Relaxed structures from a DFT study of interstitial Pt in Si3N4 (P63/m)

They can include metastable forms and reference structures, such as a clean host or a free molecule. Learned potentials proposed many of the starting structures, and made any amorphous part.

A periodic cell (N96PtSi72, charge -2), relaxed in DD-r2SCAN (24.8% exact exchange):
169
Lattice="0 -13.1054 0 11.3496 -6.5527 0 -3.7832 6.5527 11.5686" pbc="T T T"
N 8.594 -15.277 0.719
Si 5.359 -14.637 0.72
Si 9.995 -14.251 0.72
N 5.171 -12.91 0.718
N 1.353 -11.153 0.735
N 8.932 -11.129 0.718
Si -0.22 -10.451 0.726
Si 7.343 -10.429 0.72
N 0.003 -8.749 0.748
N 4.772 -8.689 0.729
N 7.574 -8.728 0.748
Si 1.578 -8.062 0.721
Si 9.16 -8.07 0.726
Si 6.192 -7.707 0.721
N 8.981 -6.357 0.735
N 1.437 -6.342 0.729
N 5.138 -4.627 0.729
Si 3.578 -3.889 0.721
N 3.77 -2.182 0.748
N 1.013 -2.149 0.735
Si 2.408 -1.138 0.726
N 10.33 -17.495 2.178
Si 7.779 -15.761 2.162
N 6.199 -15.064 2.175
N 2.382 -13.304 2.178
N 9.945 -13.31 2.175
Si 5.159 -11.962 2.162
Si 2.199 -11.59 2.17
Si 9.759 -11.593 2.162
N 3.785 -10.921 2.173
N 6.553 -10.943 2.175
Si 3.987 -9.211 2.169
N 2.408 -8.519 2.171
N 9.985 -8.517 2.178
N 6.173 -6.76 2.171
Si 1.378 -5.401 2.169
Si 8.937 -5.406 2.17
Si 5.982 -5.046 2.169
N -0.002 -4.371 2.173
N 2.767 -4.38 2.171
N 7.564 -4.367 2.173
Si 0.212 -2.663 2.17
N 8.581 -15.272 3.613
Si 5.369 -14.618 3.615
Si 9.974 -14.252 3.615
N 5.182 -12.902 3.613
N 1.366 -11.144 3.618
N 8.934 -11.143 3.613
Si -0.212 -10.441 3.617
Si 7.355 -10.447 3.615
N -0.002 -8.734 3.615
N 4.794 -8.716 3.615
N 7.564 -8.74 3.615
Si 1.582 -8.064 3.614
Si 9.147 -8.068 3.617
Si 6.192 -7.703 3.614
N 8.967 -6.35 3.618
N 1.404 -6.347 3.615
N 5.15 -4.596 3.615
Si 3.574 -3.892 3.614
N 1.015 -2.164 3.618
N 3.786 -2.185 3.615
Si 2.413 -1.15 3.617
Si 5.152 -11.958 5.06
Si 2.198 -11.598 5.063
N 3.78 -10.918 5.058
N 6.546 -10.944 5.055
Si 3.994 -9.208 5.067
N 2.414 -8.512 5.054
N -1.402 -6.751 5.055
N 6.163 -6.759 5.054
Si 1.377 -5.409 5.067
Si 8.944 -5.403 5.063
Si -1.583 -5.037 5.06
Si 5.976 -5.042 5.068
N 0.003 -4.368 5.058
N 2.77 -4.388 5.054
N 7.564 -4.372 5.058
Si 0.206 -2.658 5.063
Si 7.778 -2.664 5.06
N -1.374 -1.967 5.059
N 6.203 -1.964 5.055
N 2.389 -0.206 5.059
N -1.017 2.172 5.059
N 8.58 -15.256 6.496
N 5.196 -12.909 6.496
N 1.354 -11.18 6.503
N 8.92 -11.152 6.496
Si 7.347 -10.452 6.506
Si -0.207 -10.442 6.51
N -0.014 -8.735 6.483
N 4.81 -8.724 6.511
N 7.57 -8.749 6.483
Si 1.575 -8.084 6.51
Si 9.145 -8.063 6.51
Si -1.376 -7.69 6.506
Si 6.212 -7.699 6.51
N 1.388 -6.357 6.511
N 9.004 -6.343 6.503
N 5.149 -4.577 6.511
Si 3.56 -3.876 6.51
N 3.791 -2.174 6.483
N 0.99 -2.136 6.503
Si 5.377 -1.517 6.506
Si 2.409 -1.154 6.51
N 3.78 -10.975 7.926
N 6.55 -10.961 7.946
Si 3.988 -9.266 7.944
N 2.367 -8.665 7.9
N -1.419 -6.746 7.946
N 6.319 -6.723 7.9
Si 1.33 -5.374 7.944
Si 6.03 -5.018 7.944
N -0.046 -4.339 7.926
N 2.661 -4.271 7.9
N 7.614 -4.344 7.926
N 6.216 -1.952 7.946
Si 5.162 -11.989 7.959
Si -1.615 -5.03 7.959
Si 0.184 -2.641 7.956
Si 7.8 -2.64 7.959
N -1.401 -1.954 7.961
N 2.392 -0.236 7.961
Si -2.381 1.16 7.956
Si 2.194 1.481 7.956
N -0.993 2.19 7.961
Si 7.309 -10.386 9.4
N 4.864 -8.955 9.399
N 0.083 -8.697 9.4
N 7.49 -8.685 9.4
Si 1.764 -7.959 9.399
Si -1.3 -7.69 9.4
Si 6.011 -7.598 9.399
Pt 3.783 -6.552 9.4
N 1.158 -6.288 9.399
N -2.452 -4.567 9.4
N 5.324 -4.413 9.399
Si 3.574 -4.102 9.399
N 3.775 -2.277 9.4
N 0.976 -2.143 9.4
Si 5.339 -1.583 9.4
Si -2.267 -1.5 9.4
Si 2.432 -1.213 9.4
N -2.345 0.225 9.4
N 5.18 0.16 9.4
N 1.367 1.917 9.4
Si -0.166 2.713 9.4
N -2.73 4.406 9.4
Si 5.163 -11.989 10.841
Si -1.615 -5.03 10.841
Si 0.184 -2.641 10.845
Si 7.8 -2.64 10.841
N -1.401 -1.954 10.839
N 2.392 -0.236 10.839
Si -2.381 1.16 10.845
Si 2.194 1.481 10.845
N -0.992 2.19 10.839
N 3.78 -10.975 10.874
N 6.55 -10.96 10.854
Si 3.988 -9.266 10.855
N 2.367 -8.665 10.898
N -1.419 -6.746 10.855
N 6.32 -6.722 10.898
Si 1.329 -5.374 10.854
Si 6.03 -5.018 10.854
N -0.047 -4.339 10.874
N 2.66 -4.271 10.898
N 7.614 -4.344 10.874
N 6.216 -1.952 10.855

A periodic cell (N96PtSi72, charge +1, net moment 1 μB), relaxed in r2SCAN:
169
Lattice="0 -13.173 0 11.4081 -6.5865 0 -3.8027 6.5865 11.6245" pbc="T T T"
N 8.621 -15.332 0.727
Si 5.381 -14.691 0.746
Si 10.039 -14.332 0.737
N 5.199 -12.967 0.739
N 1.367 -11.208 0.731
N 8.968 -11.217 0.725
Si -0.212 -10.499 0.731
Si 7.384 -10.5 0.738
N 0.005 -8.786 0.73
N 4.823 -8.758 0.725
N 7.602 -8.785 0.722
Si 1.594 -8.102 0.727
Si 9.192 -8.106 0.727
Si 6.224 -7.738 0.724
N 1.404 -6.379 0.726
N 9.012 -6.379 0.723
N 5.179 -4.611 0.721
Si 3.589 -3.914 0.726
N 1.012 -2.178 0.726
N 3.794 -2.197 0.73
Si 2.412 -1.156 0.732
N 10.386 -17.579 2.182
Si 7.814 -15.843 2.184
N 6.228 -15.142 2.187
N 2.39 -13.38 2.184
N 10.003 -13.38 2.183
Si 5.178 -12.018 2.192
Si 2.209 -11.655 2.183
Si 9.813 -11.657 2.185
N 3.8 -10.976 2.184
N 6.582 -10.999 2.187
Si 4.013 -9.26 2.176
N 2.43 -8.553 2.179
N 10.03 -8.558 2.177
N 6.201 -6.789 2.173
Si 1.377 -5.431 2.177
Si 8.987 -5.429 2.179
Si 6.015 -5.065 2.172
N -0.005 -4.392 2.175
N 2.783 -4.414 2.178
N 7.606 -4.387 2.171
Si 0.206 -2.676 2.18
N 8.624 -15.346 3.635
Si 5.391 -14.695 3.641
Si 10.029 -14.329 3.636
N 5.206 -12.971 3.64
N 1.377 -11.202 3.637
N 8.976 -11.207 3.635
Si -0.208 -10.498 3.633
Si 7.393 -10.5 3.637
N 0.004 -8.782 3.638
N 4.825 -8.761 3.626
N 7.607 -8.784 3.629
Si 1.594 -8.103 3.628
Si 9.198 -8.105 3.63
Si 6.229 -7.742 3.621
N 1.403 -6.38 3.63
N 9.016 -6.38 3.629
N 5.179 -4.617 3.626
Si 3.592 -3.917 3.629
N 1.02 -2.181 3.631
N 3.8 -2.2 3.642
Si 2.42 -1.157 3.634
Si 5.183 -12.022 5.089
Si 2.214 -11.654 5.086
N 3.805 -10.975 5.092
N 6.584 -11.002 5.088
Si 4.022 -9.26 5.075
N 2.439 -8.542 5.088
N -1.406 -6.794 5.088
N 6.207 -6.793 5.074
Si 1.367 -5.428 5.077
Si 8.995 -5.431 5.081
Si -1.596 -5.071 5.086
Si 6.026 -5.069 5.067
N -0.007 -4.388 5.083
N 2.786 -4.428 5.086
N 7.613 -4.39 5.083
Si 0.21 -2.675 5.082
Si 7.817 -2.673 5.087
N -1.368 -1.965 5.082
N 6.228 -1.975 5.093
N 2.395 -0.208 5.091
N -1.013 2.178 5.087
N 8.626 -15.345 6.54
N 5.204 -12.975 6.544
N 1.386 -11.19 6.543
N 8.973 -11.216 6.539
Si -0.208 -10.502 6.539
Si 7.396 -10.506 6.536
N 4.85 -8.767 6.527
N 7.626 -8.797 6.525
Si 1.58 -8.088 6.518
Si 9.208 -8.102 6.532
Si -1.38 -7.74 6.54
Si 6.266 -7.749 6.515
N 1.36 -6.375 6.533
N 9.024 -6.379 6.532
N 5.194 -4.618 6.528
Si 3.603 -3.933 6.524
N 1.026 -2.189 6.54
Si 5.39 -1.529 6.543
Si 2.421 -1.162 6.538
N 0.007 -8.785 6.551
N 3.796 -2.217 6.557
Si 5.185 -12.022 7.991
N 3.801 -10.971 7.996
N 6.576 -10.986 7.995
Si 4.039 -9.274 7.963
N 2.467 -8.46 8.007
N -1.41 -6.793 7.993
N 6.355 -6.794 7.967
Si 1.301 -5.447 7.995
Si -1.609 -5.072 7.992
Si 6.055 -5.074 7.958
N 2.803 -4.508 8.007
N -0.025 -4.372 7.989
N 7.619 -4.377 7.995
Si 0.203 -2.661 7.99
Si 7.821 -2.662 7.993
N -1.37 -1.955 7.99
N 6.224 -1.982 7.998
N 2.397 -0.209 7.991
Si -2.416 1.15 7.987
Si 2.208 1.513 7.992
N -1.014 2.167 7.989
Pt 3.802 -6.587 8.719
Si 7.4 -10.512 9.448
N -0.015 -8.796 9.443
N 7.629 -8.801 9.448
N 4.801 -8.665 9.43
Si 6.303 -7.726 9.442
N 5.137 -4.714 9.43
N -2.435 -4.632 9.448
N 1.028 -2.187 9.443
N 3.803 -2.203 9.442
Si -2.196 -1.515 9.446
Si 5.396 -1.513 9.446
Si 2.419 -1.152 9.446
N -2.394 0.206 9.445
N 5.207 0.208 9.446
N 1.38 1.982 9.44
Si -0.217 2.662 9.445
N -2.79 4.419 9.448
Si 1.549 -8.099 9.48
Si -1.388 -7.737 9.45
N 1.249 -6.38 9.471
Si 3.565 -3.899 9.475
Si 5.182 -12.012 10.9
N 3.808 -10.956 10.881
N 6.578 -10.984 10.897
Si 4.001 -9.241 10.914
N 2.41 -8.556 10.91
N -1.42 -6.794 10.906
N 6.244 -6.798 10.904
Si 1.338 -5.424 10.923
Si -1.604 -5.071 10.906
Si 6.024 -5.085 10.92
N -0.022 -4.376 10.912
N 2.754 -4.406 10.911
N 7.597 -4.389 10.887
Si 0.208 -2.667 10.902
Si 7.812 -2.671 10.899
N -1.369 -1.958 10.898
N 6.218 -1.983 10.895
N 2.4 -0.198 10.894
Si -2.424 1.153 10.897
Si 2.214 1.529 10.895
N -1.022 2.171 10.898

A periodic cell (N96PtSi72), relaxed in r2SCAN:
169
Lattice="0 -13.173 0 11.4081 -6.5865 0 -3.8027 6.5865 11.6245" pbc="T T T"
N 8.623 -15.343 0.729
Si 5.387 -14.696 0.729
Si 10.032 -14.332 0.729
N 5.216 -12.97 0.728
N 1.371 -11.213 0.726
N 8.975 -11.206 0.729
Si -0.209 -10.495 0.725
Si 7.395 -10.491 0.729
N 0.007 -8.778 0.727
N 7.597 -8.778 0.727
N 4.799 -8.746 0.728
Si 1.621 -8.129 0.727
Si 9.192 -8.106 0.725
Si 6.228 -7.704 0.728
Pt 3.801 -6.586 0.728
N 1.433 -6.371 0.728
N 9.024 -6.379 0.726
N 5.174 -4.643 0.728
Si 3.557 -3.927 0.727
N 1.011 -2.168 0.726
N 3.802 -2.205 0.727
Si 2.423 -1.159 0.725
N 10.387 -17.579 2.177
Si 7.815 -15.843 2.18
N 6.225 -15.15 2.18
N 2.398 -13.379 2.177
N 10.006 -13.38 2.18
Si 5.188 -12.02 2.18
Si 2.209 -11.654 2.179
Si 9.812 -11.656 2.18
N 3.807 -10.983 2.181
N 6.583 -10.99 2.18
Si 4 -9.267 2.203
N 2.379 -8.648 2.212
N 10.029 -8.561 2.177
N 6.299 -6.788 2.212
Si 1.382 -5.418 2.203
Si 8.987 -5.432 2.179
Si 6.024 -5.075 2.203
N -0.008 -4.392 2.181
N 7.607 -4.384 2.181
N 2.728 -4.323 2.212
Si 0.21 -2.673 2.179
N 8.617 -15.342 3.634
Si 5.397 -14.688 3.636
Si 10.021 -14.327 3.636
N 5.22 -12.965 3.633
N 1.369 -11.212 3.633
N 8.977 -11.212 3.634
Si -0.214 -10.502 3.631
Si 7.396 -10.504 3.636
N -0.014 -8.785 3.645
N 4.823 -8.751 3.638
N 7.614 -8.792 3.645
Si 1.576 -8.12 3.648
Si 9.201 -8.107 3.631
Si 6.243 -7.747 3.648
N 1.417 -6.388 3.638
N 9.024 -6.381 3.633
N 5.167 -4.62 3.638
Si 3.586 -3.892 3.648
N 1.013 -2.167 3.633
N 3.806 -2.183 3.645
Si 2.419 -1.151 3.631
Si 5.183 -12.017 5.086
Si 2.209 -11.653 5.084
N 3.802 -10.975 5.084
N 6.585 -10.998 5.087
Si 4.012 -9.257 5.092
N 2.425 -8.559 5.097
N -1.409 -6.791 5.088
N 6.199 -6.793 5.097
Si 1.384 -5.433 5.092
Si 8.986 -5.433 5.084
Si -1.591 -5.068 5.086
Si 6.01 -5.069 5.092
N 0.002 -4.392 5.084
N 2.783 -4.408 5.097
N 7.602 -4.393 5.084
Si 0.21 -2.674 5.084
Si 7.814 -2.675 5.086
N -1.375 -1.973 5.084
N 6.23 -1.971 5.087
N 2.395 -0.203 5.084
N -1.023 2.176 5.084
N 8.625 -15.35 6.538
N 5.209 -12.968 6.537
N 1.373 -11.203 6.536
N 8.98 -11.201 6.538
Si -0.212 -10.497 6.533
Si 7.394 -10.498 6.539
N -0.001 -8.782 6.539
N 4.821 -8.762 6.545
N 7.604 -8.782 6.539
Si 1.59 -8.106 6.547
Si 9.196 -8.107 6.533
Si -1.382 -7.742 6.539
Si 6.224 -7.743 6.547
N 1.408 -6.381 6.545
N 9.014 -6.382 6.536
N 5.177 -4.616 6.545
Si 3.592 -3.911 6.547
N 1.019 -2.174 6.536
N 3.802 -2.196 6.539
Si 5.393 -1.52 6.539
Si 2.422 -1.155 6.533
Si 5.183 -12.019 7.991
N 3.799 -10.979 7.995
N 6.583 -10.997 7.989
Si 4.011 -9.263 7.996
N 2.428 -8.558 7.996
N -1.409 -6.79 7.989
N 6.196 -6.791 7.996
Si 1.38 -5.43 7.996
Si -1.594 -5.067 7.991
Si 6.015 -5.068 7.996
N -0.001 -4.388 7.995
N 2.782 -4.411 7.996
N 7.607 -4.392 7.995
Si 0.209 -2.67 7.988
Si 7.816 -2.674 7.991
N -1.378 -1.973 7.983
N 6.231 -1.972 7.989
N 2.397 -0.207 7.983
Si -2.418 1.153 7.988
Si 2.207 1.517 7.988
N -1.021 2.179 7.983
Si 7.391 -10.503 9.443
N 0.003 -8.769 9.433
N 4.814 -8.756 9.448
N 7.591 -8.785 9.433
Si 1.594 -8.102 9.447
Si -1.384 -7.737 9.443
Si 6.218 -7.741 9.447
N 1.417 -6.378 9.448
N -2.434 -4.626 9.442
N 5.175 -4.625 9.448
Si 3.594 -3.917 9.447
N 1.02 -2.165 9.442
N 3.811 -2.206 9.433
Si -2.226 -1.534 9.431
Si 5.399 -1.52 9.443
Si 2.441 -1.16 9.431
N -2.386 0.198 9.442
N 5.222 0.205 9.442
N 1.364 1.966 9.442
Si -0.217 2.694 9.431
N -2.79 4.42 9.442
Si 5.185 -12.019 10.897
N 3.804 -10.971 10.898
N 6.584 -10.993 10.898
Si 4.012 -9.256 10.901
N 2.422 -8.563 10.902
N -1.405 -6.793 10.898
N 6.203 -6.793 10.902
Si 1.385 -5.434 10.901
Si -1.594 -5.068 10.897
Si 6.009 -5.07 10.901
N 0.004 -4.396 10.898
N 2.78 -4.403 10.902
N 7.598 -4.392 10.898
Si 0.197 -2.68 10.877
Si 7.815 -2.673 10.897
N -1.424 -2.062 10.868
N 6.227 -1.974 10.898
N 2.497 -0.202 10.868
Si -2.421 1.169 10.876
Si 2.222 1.511 10.877
N -1.075 2.264 10.867

A periodic cell (N96PtSi72, charge -2), relaxed in r2SCAN:
169
Lattice="0 -13.173 0 11.4081 -6.5865 0 -3.8027 6.5865 11.6245" pbc="T T T"
N 8.639 -15.355 0.723
Si 5.386 -14.712 0.725
Si 10.047 -14.325 0.725
N 5.197 -12.978 0.723
N 1.359 -11.211 0.739
N 8.978 -11.186 0.723
Si -0.221 -10.505 0.73
Si 7.381 -10.482 0.725
N 4.797 -8.733 0.733
Si 1.587 -8.104 0.724
Si 9.207 -8.111 0.73
Si 6.224 -7.746 0.724
N 1.446 -6.375 0.733
N 9.028 -6.39 0.739
N 5.164 -4.651 0.733
Si 3.596 -3.91 0.724
N 1.019 -2.159 0.739
Si 2.42 -1.143 0.73
N 0.004 -8.794 0.752
N 7.613 -8.772 0.752
N 3.789 -2.193 0.751
N 10.383 -17.586 2.189
Si 7.819 -15.843 2.173
N 6.232 -15.142 2.186
N 2.394 -13.373 2.189
N 9.996 -13.378 2.186
Si 5.185 -12.024 2.173
Si 9.809 -11.652 2.173
Si 2.21 -11.65 2.181
N 3.804 -10.977 2.184
N 6.586 -11 2.186
Si 4.008 -9.258 2.179
N 2.421 -8.563 2.181
N 10.037 -8.561 2.189
N 6.204 -6.794 2.181
Si 1.386 -5.429 2.179
Si 8.983 -5.434 2.181
Si 6.012 -5.073 2.179
N -0.002 -4.393 2.184
N 2.781 -4.403 2.181
N 7.603 -4.389 2.184
Si 0.213 -2.676 2.181
N 8.626 -15.35 3.632
Si 5.397 -14.693 3.634
Si 10.025 -14.325 3.634
N 5.209 -12.969 3.631
N 1.372 -11.201 3.635
N 8.979 -11.2 3.632
Si -0.213 -10.495 3.634
Si 7.392 -10.501 3.634
N -0.002 -8.779 3.633
N 4.819 -8.76 3.632
N 7.603 -8.785 3.633
Si 1.59 -8.106 3.631
Si 9.194 -8.11 3.634
Si 6.223 -7.742 3.631
N 1.411 -6.381 3.632
N 9.013 -6.384 3.635
N 5.176 -4.62 3.632
Si 3.592 -3.912 3.631
N 1.02 -2.175 3.635
N 3.805 -2.196 3.633
Si 2.425 -1.155 3.634
Si 5.179 -12.02 5.085
Si 2.209 -11.657 5.088
N 3.799 -10.975 5.082
N 6.58 -11.001 5.08
Si 4.015 -9.255 5.091
N 2.427 -8.556 5.077
N -1.41 -6.785 5.08
N 6.195 -6.793 5.078
Si 1.384 -5.437 5.091
Si 8.99 -5.431 5.088
Si -1.592 -5.063 5.085
Si 6.006 -5.068 5.091
N 0.003 -4.39 5.082
N 2.784 -4.411 5.077
N 7.603 -4.395 5.082
Si 0.207 -2.671 5.088
Si 7.818 -2.677 5.085
N -1.381 -1.977 5.084
N 6.236 -1.973 5.08
N 2.401 -0.207 5.084
N -1.023 2.183 5.084
N 8.624 -15.334 6.528
N 5.224 -12.976 6.528
N 1.36 -11.238 6.534
N 8.966 -11.21 6.528
Si -0.208 -10.496 6.541
Si 7.385 -10.506 6.538
N -0.014 -8.78 6.514
N 4.836 -8.769 6.541
N 7.609 -8.795 6.514
Si 1.583 -8.126 6.54
Si 9.193 -8.105 6.541
Si -1.384 -7.73 6.538
Si 6.245 -7.739 6.54
N 1.395 -6.391 6.541
N 9.051 -6.376 6.534
N 5.175 -4.6 6.541
Si 3.578 -3.895 6.54
N 3.81 -2.185 6.514
N 0.995 -2.146 6.534
Si 5.405 -1.524 6.537
Si 2.421 -1.159 6.541
N 2.379 -8.711 7.937
N 6.353 -6.757 7.937
N 2.674 -4.292 7.937
Si 5.189 -12.05 7.997
N 3.799 -11.031 7.964
N 6.584 -11.018 7.985
Si 4.008 -9.313 7.981
N -1.427 -6.781 7.984
Si 1.337 -5.402 7.981
Si -1.623 -5.056 7.997
Si 6.06 -5.045 7.981
N -0.046 -4.362 7.964
N 7.652 -4.367 7.964
Si 0.185 -2.655 7.994
Si 7.84 -2.654 7.998
N -1.408 -1.964 7.999
N 6.248 -1.961 7.984
N 2.404 -0.237 8
Si -2.393 1.166 7.994
Si 2.205 1.488 7.994
N -0.998 2.2 8
Si 7.347 -10.439 9.446
N 4.89 -9.007 9.445
N 0.085 -8.742 9.445
N 7.527 -8.729 9.445
Si 1.777 -7.997 9.445
Si -1.306 -7.73 9.446
Si 6.038 -7.635 9.445
Pt 3.802 -6.586 9.445
N 1.16 -6.319 9.444
N -2.465 -4.591 9.446
N 5.355 -4.432 9.445
Si 3.592 -4.128 9.445
N 3.795 -2.29 9.445
N 0.981 -2.153 9.446
Si 5.366 -1.591 9.446
Si -2.279 -1.508 9.445
Si 2.445 -1.22 9.445
N -2.356 0.226 9.446
N 5.207 0.161 9.445
N 1.373 1.927 9.446
Si -0.167 2.727 9.445
N -2.744 4.429 9.446
Si 5.189 -12.05 10.894
N 3.8 -11.031 10.927
N 6.584 -11.018 10.907
Si 4.009 -9.313 10.908
N -1.427 -6.781 10.907
Si 1.337 -5.402 10.908
Si -1.623 -5.056 10.894
Si 6.06 -5.044 10.908
N -0.046 -4.362 10.927
N 7.653 -4.366 10.927
Si 0.185 -2.655 10.897
Si 7.84 -2.653 10.894
N -1.408 -1.964 10.891
N 6.248 -1.961 10.907
N 2.404 -0.237 10.891
Si -2.393 1.166 10.897
Si 2.206 1.488 10.897
N -0.998 2.2 10.891
N 2.379 -8.711 10.952
N 6.354 -6.757 10.952
N 2.673 -4.292 10.952
